Relaxed point defects in CuGe12Si16P3 (P1)

Each is one defect in a periodic cell, named by the atoms that it adds and removes. Nearby atoms may have rearranged, and its site needn't be the most stable one. Unless it was free, the lattice is the bulk crystal's, which may come from another functional.

P in place of one Ge atom (Cu4Ge47P13Si64, charge +1), relaxed in r2SCAN:
128
Lattice="10.0726 9.7067 0.0012 -4.4798 8.5314 -10.1448 -2.2496 10.8852 10.1458" pbc="T T T"
Si 4.433 17.081 -8.596
Si -1.251 10.412 -8.001
Si -3.481 11.215 -7.817
Si 3.292 13.512 -7.3
Ge 1.042 14.325 -7.129
Ge -2.369 7.01 -6.657
Ge 0.957 16.716 -6.661
Si 5.406 17.414 -6.51
Si 2.111 10.019 -6.105
Si 5.46 19.713 -6.114
Ge -0.154 10.799 -5.862
Ge 3.212 20.505 -5.879
Si -0.111 13.157 -5.365
Si 6.609 13.16 -5.36
Ge -2.356 13.947 -5.213
Ge 4.372 13.973 -5.203
Si -2.356 16.291 -4.708
Si 4.371 16.325 -4.72
Si -1.191 7.341 -4.58
Si 2.142 17.051 -4.585
Si -1.263 9.607 -4.071
Si 2.094 19.324 -4.108
Ge -3.54 10.347 -4
Ge 3.174 10.356 -4.004
Ge -0.18 20.059 -3.997
Ge 3.214 12.723 -3.458
Ge -3.514 12.719 -3.436
Si 0.974 13.516 -3.296
Si 7.682 13.531 -3.288
Si 4.322 23.231 -3.302
Ge -2.389 6.215 -2.808
Ge -5.76 15.902 -2.817
Ge 0.956 15.894 -2.82
Si 2.07 7.008 -2.678
Si -1.298 16.727 -2.674
Si 5.421 16.777 -2.668
P 5.547 18.977 -2.122
Ge 2.264 9.281 -2.009
Ge -0.08 9.93 -2.014
Ge 6.63 9.924 -2.028
Ge -1.106 18.996 -2.005
Ge -3.454 19.637 -2.024
Ge 3.269 19.634 -2.026
Ge -0.114 12.336 -1.502
Ge 6.603 12.33 -1.504
Ge 3.263 22.047 -1.498
Ge 0.931 3.445 -1.3
Ge -2.429 13.162 -1.301
Ge 4.298 13.173 -1.322
Ge 0.925 22.847 -1.317
Ge 1.011 5.843 -0.873
Ge -2.36 15.562 -0.872
Ge 4.361 15.584 -0.863
Ge 0.999 25.256 -0.884
P -1.245 6.658 -0.7
P 5.472 6.651 -0.705
P -4.615 16.369 -0.703
P 2.101 16.362 -0.705
P -1.323 8.894 -0.246
P 5.43 8.893 -0.224
P -4.655 18.608 -0.221
P 2.089 18.597 -0.217
Cu 6.619 19.368 -0.158
Cu 3.368 9.717 -0.005
Cu -6.718 19.417 -0.003
Cu 0.03 19.423 -0.014
P -0.127 2.211 0.398
P -3.498 11.898 0.362
P 3.238 11.937 0.377
P -0.129 21.637 0.394
Si 1.106 12.8 0.51
Si 7.82 12.799 0.51
Si -2.262 22.51 0.511
Si 4.461 22.51 0.522
Si 4.356 5.434 0.949
Si 0.99 15.14 0.955
Si 7.707 15.139 0.952
Si 4.347 24.854 0.952
Si 2.136 6.257 1.2
Si -1.229 15.958 1.202
Si 5.487 15.957 1.214
Si 2.124 25.661 1.194
Si 2.181 8.566 1.545
Si -1.145 18.266 1.549
Si 5.551 18.266 1.54
Si -0.062 9.238 1.69
Si 6.682 9.231 1.699
Si -3.386 18.945 1.692
Si 3.324 18.942 1.717
Si -0.134 11.588 2.143
Si 6.577 11.586 2.137
Si 3.211 21.299 2.153
Si -2.375 12.37 2.305
Si 4.344 12.383 2.32
Si 0.976 22.102 2.334
Si 1.053 4.973 2.836
Si -2.318 14.667 2.826
Si 4.402 14.67 2.844
Ge -1.193 5.8 3.015
Ge -4.559 15.5 3.019
Ge 2.158 15.504 3.02
Ge -1.268 8.192 3.498
Ge 2.084 17.896 3.504
Si 3.141 8.884 3.647
Si 6.518 18.609 3.637
Si -0.206 18.6 3.652
Si 3.241 11.188 4.034
Si 6.594 20.91 4.033
Ge 0.983 11.971 4.277
Ge 4.334 21.684 4.279
Si 1.007 14.329 4.78
Si 7.723 14.332 4.772
Ge -1.238 15.124 4.923
Ge 5.483 15.139 4.93
Si -1.223 17.463 5.425
Si 5.483 17.48 5.413
Si -0.091 8.535 5.574
Si 3.266 18.239 5.574
Si -0.159 10.814 6.055
Ge -2.432 11.538 6.143
Si 3.196 20.517 6.053
Ge -2.395 13.907 6.695
Ge 4.327 13.894 6.682
Si 2.087 14.692 6.852
Ge 2.078 17.069 7.328
Si 6.536 17.901 7.458
Ge 6.728 20.168 8.136
Ge 0.999 13.508 8.643

Si in place of one P atom (Cu4Ge48P11Si65, charge -1), relaxed in r2SCAN:
128
Lattice="10.0726 9.7067 0.0012 -4.4798 8.5314 -10.1448 -2.2496 10.8852 10.1458" pbc="T T T"
Si 4.436 17.086 -8.581
Si -1.253 10.403 -8.004
Si -3.487 11.206 -7.827
Si 3.29 13.498 -7.304
Ge 1.043 14.327 -7.129
Ge 0.976 16.724 -6.655
Ge -2.386 7.012 -6.646
Si 5.391 17.417 -6.482
Si 2.121 10.014 -6.118
Si 5.474 19.725 -6.115
Ge -0.139 10.792 -5.877
Ge 3.213 20.495 -5.863
Si -0.107 13.146 -5.367
Si 6.598 13.157 -5.357
Ge -2.347 13.958 -5.217
Ge 4.357 13.964 -5.207
Si -2.359 16.298 -4.716
Si 4.361 16.302 -4.701
Si -1.192 7.349 -4.574
Si 2.13 17.047 -4.573
Si -1.27 9.627 -4.094
Si 2.081 19.326 -4.085
Ge -3.544 10.346 -4.006
Ge 3.175 10.362 -4.01
Ge -0.19 20.053 -4.006
Ge -3.502 12.714 -3.46
Ge 3.203 12.726 -3.446
Si 0.962 13.533 -3.304
Si 7.688 13.515 -3.29
Si 4.331 23.228 -3.295
Ge -2.388 6.19 -2.824
Ge -5.759 15.896 -2.818
Ge 0.967 15.896 -2.799
Si 2.065 7.016 -2.675
Si -1.291 16.708 -2.694
Si 5.432 16.705 -2.662
Ge 2.257 9.289 -2.015
Ge -0.09 9.934 -2.025
Ge 6.633 9.919 -2.029
Ge -1.103 18.978 -2.009
Ge 5.604 18.984 -2.013
Ge -3.448 19.629 -2.026
Ge 3.259 19.643 -2.014
Ge -0.114 12.339 -1.503
Ge 6.596 12.32 -1.502
Ge 3.242 22.045 -1.51
Ge 0.929 3.446 -1.313
Ge -2.434 13.16 -1.31
Ge 4.301 13.178 -1.309
Ge 0.918 22.861 -1.313
Ge 1.003 5.848 -0.873
Ge -2.351 15.559 -0.873
Ge 4.342 15.569 -0.872
Ge 0.993 25.259 -0.87
P -1.251 6.66 -0.704
P 5.466 6.657 -0.705
P -4.613 16.363 -0.702
Si 2.094 16.374 -0.703
P -1.292 8.9 -0.221
P 5.425 8.899 -0.228
P -4.656 18.603 -0.222
P 2.071 18.625 -0.218
Cu -3.36 9.706 -0.004
Cu 3.361 9.712 -0.005
Cu -6.721 19.415 -0.002
Cu -0.009 19.425 -0.001
P -0.125 2.214 0.386
P -3.491 11.922 0.383
P 3.228 11.931 0.377
P -0.142 21.635 0.387
Si 1.088 12.795 0.528
Si 7.818 12.795 0.51
Si -2.264 22.513 0.516
Si 4.455 22.51 0.511
Si 4.35 5.437 0.95
Si 0.977 15.126 0.962
Si 7.716 15.137 0.956
Si 4.342 24.85 0.954
Si 2.13 6.252 1.203
Si -1.236 15.937 1.218
Si 5.498 15.944 1.182
Si 2.12 25.666 1.205
Si 2.193 8.559 1.559
Si -1.163 18.25 1.555
Si 5.543 18.252 1.555
Si -0.044 9.225 1.708
Si 6.679 9.232 1.695
Si -3.395 18.933 1.701
Si 3.316 18.957 1.691
Si -0.144 11.575 2.145
Si 6.579 11.587 2.147
Si 3.219 21.301 2.152
Si -2.379 12.384 2.32
Si 4.342 12.388 2.313
Si 0.978 22.095 2.32
Si 1.055 4.964 2.839
Si -2.33 14.673 2.846
Si 4.401 14.68 2.827
Ge -1.192 5.783 3.021
Ge -4.569 15.5 3.027
Ge 2.145 15.487 3.023
Ge -1.28 8.178 3.497
Ge 2.096 17.887 3.485
Si -0.196 18.593 3.646
Si 6.502 18.593 3.646
Si 3.158 8.887 3.652
Si 3.239 11.195 4.026
Si 6.587 20.899 4.03
Ge 0.979 11.97 4.273
Ge 4.33 21.685 4.279
Si 1.01 14.329 4.791
Si 7.721 14.326 4.783
Ge -1.234 15.135 4.93
Ge 5.477 15.134 4.92
Si -1.224 17.475 5.426
Si 5.484 17.471 5.431
Si -0.094 8.528 5.566
Si 3.263 18.233 5.567
Si -0.156 10.805 6.051
Ge -2.427 11.528 6.135
Si 3.195 20.511 6.053
Ge -2.394 13.895 6.684
Ge 4.327 13.89 6.683
Si 2.086 14.687 6.86
Ge 2.072 17.069 7.327
Si 6.535 17.893 7.471
Ge 6.729 20.163 8.133
Ge 0.998 13.504 8.651

Ge in place of one P atom (Cu4Ge49P11Si64, charge -1), relaxed in r2SCAN:
128
Lattice="10.0726 9.7067 0.0012 -4.4798 8.5314 -10.1448 -2.2496 10.8852 10.1458" pbc="T T T"
Si 4.435 17.089 -8.581
Si -1.254 10.403 -8.005
Si -3.488 11.206 -7.827
Si 3.288 13.501 -7.304
Ge 1.041 14.33 -7.129
Ge 0.974 16.729 -6.662
Ge -2.386 7.015 -6.646
Si 5.391 17.42 -6.483
Si 2.121 10.016 -6.119
Si 5.472 19.728 -6.114
Ge -0.141 10.79 -5.881
Ge 3.211 20.496 -5.86
Si -0.109 13.141 -5.372
Si 6.594 13.162 -5.352
Ge -2.347 13.959 -5.217
Ge 4.353 13.966 -5.205
Si -2.369 16.301 -4.722
Si 4.36 16.304 -4.702
Si -1.188 7.351 -4.576
Si 2.129 17.052 -4.583
Si -1.27 9.629 -4.094
Si 2.08 19.329 -4.081
Ge -3.543 10.347 -4.006
Ge 3.174 10.363 -4.011
Ge -0.192 20.056 -4.006
Ge -3.503 12.716 -3.461
Ge 3.201 12.726 -3.446
Si 0.956 13.524 -3.311
Si 7.689 13.519 -3.288
Si 4.332 23.234 -3.296
Ge -2.383 6.194 -2.827
Ge -5.759 15.899 -2.819
Ge 0.941 15.888 -2.842
Si 2.064 7.018 -2.675
Si -1.304 16.712 -2.7
Si 5.439 16.709 -2.668
Ge 2.257 9.291 -2.016
Ge -0.09 9.935 -2.025
Ge 6.634 9.918 -2.032
Ge -1.102 18.979 -2.011
Ge 5.604 18.988 -2.012
Ge -3.448 19.629 -2.025
Ge 3.26 19.657 -2.011
Ge -0.118 12.341 -1.502
Ge 6.601 12.316 -1.502
Ge 3.244 22.056 -1.511
Ge 0.929 3.447 -1.311
Ge -2.438 13.162 -1.309
Ge 4.306 13.17 -1.311
Ge 0.918 22.865 -1.313
Ge 1.003 5.849 -0.873
Ge -2.352 15.561 -0.873
Ge 4.384 15.555 -0.875
Ge 0.992 25.262 -0.871
P -1.25 6.663 -0.704
P 5.465 6.659 -0.705
P -4.614 16.365 -0.702
Ge 2.092 16.358 -0.711
P -1.292 8.902 -0.222
P 5.425 8.901 -0.231
P -4.657 18.604 -0.222
P 2.069 18.678 -0.208
Cu -3.359 9.707 -0.005
Cu 3.361 9.713 -0.006
Cu -6.721 19.416 -0.003
Cu -0.017 19.439 -0.003
P -0.126 2.214 0.387
P -3.492 11.923 0.384
P 3.227 11.932 0.379
P -0.147 21.646 0.389
Si 1.082 12.786 0.533
Si 7.817 12.796 0.512
Si -2.268 22.52 0.519
Si 4.455 22.515 0.513
Si 4.347 5.442 0.951
Si 0.955 15.104 0.994
Si 7.721 15.138 0.958
Si 4.341 24.854 0.955
Si 2.129 6.256 1.203
Si -1.247 15.937 1.225
Si 5.505 15.946 1.189
Si 2.119 25.668 1.204
Si 2.19 8.562 1.558
Si -1.161 18.252 1.552
Si 5.542 18.256 1.555
Si -0.048 9.223 1.71
Si 6.678 9.235 1.691
Si -3.395 18.933 1.699
Si 3.318 18.972 1.693
Si -0.15 11.569 2.148
Si 6.578 11.588 2.149
Si 3.222 21.312 2.159
Si -2.382 12.386 2.322
Si 4.341 12.389 2.313
Si 0.977 22.099 2.32
Si 1.056 4.965 2.84
Si 4.4 14.68 2.829
Si -2.338 14.675 2.851
Ge -1.192 5.782 3.023
Ge -4.575 15.503 3.032
Ge 2.144 15.487 3.033
Ge -1.285 8.177 3.497
Ge 2.096 17.891 3.481
Si -0.195 18.595 3.644
Si 6.499 18.594 3.646
Si 3.156 8.89 3.65
Si 3.237 11.197 4.027
Si 6.585 20.901 4.032
Ge 0.977 11.973 4.274
Ge 4.331 21.692 4.284
Si 1.009 14.33 4.799
Si 7.72 14.327 4.784
Ge -1.235 15.138 4.931
Ge 5.475 15.137 4.922
Si -1.222 17.478 5.424
Si 5.482 17.474 5.431
Si -0.1 8.533 5.564
Si 3.26 18.234 5.566
Si -0.155 10.809 6.052
Ge -2.426 11.531 6.136
Si 3.194 20.512 6.051
Ge -2.394 13.898 6.686
Ge 4.324 13.893 6.684
Si 2.083 14.688 6.865
Ge 2.07 17.071 7.328
Si 6.535 17.895 7.471
Ge 6.729 20.163 8.132
Ge 0.997 13.504 8.654
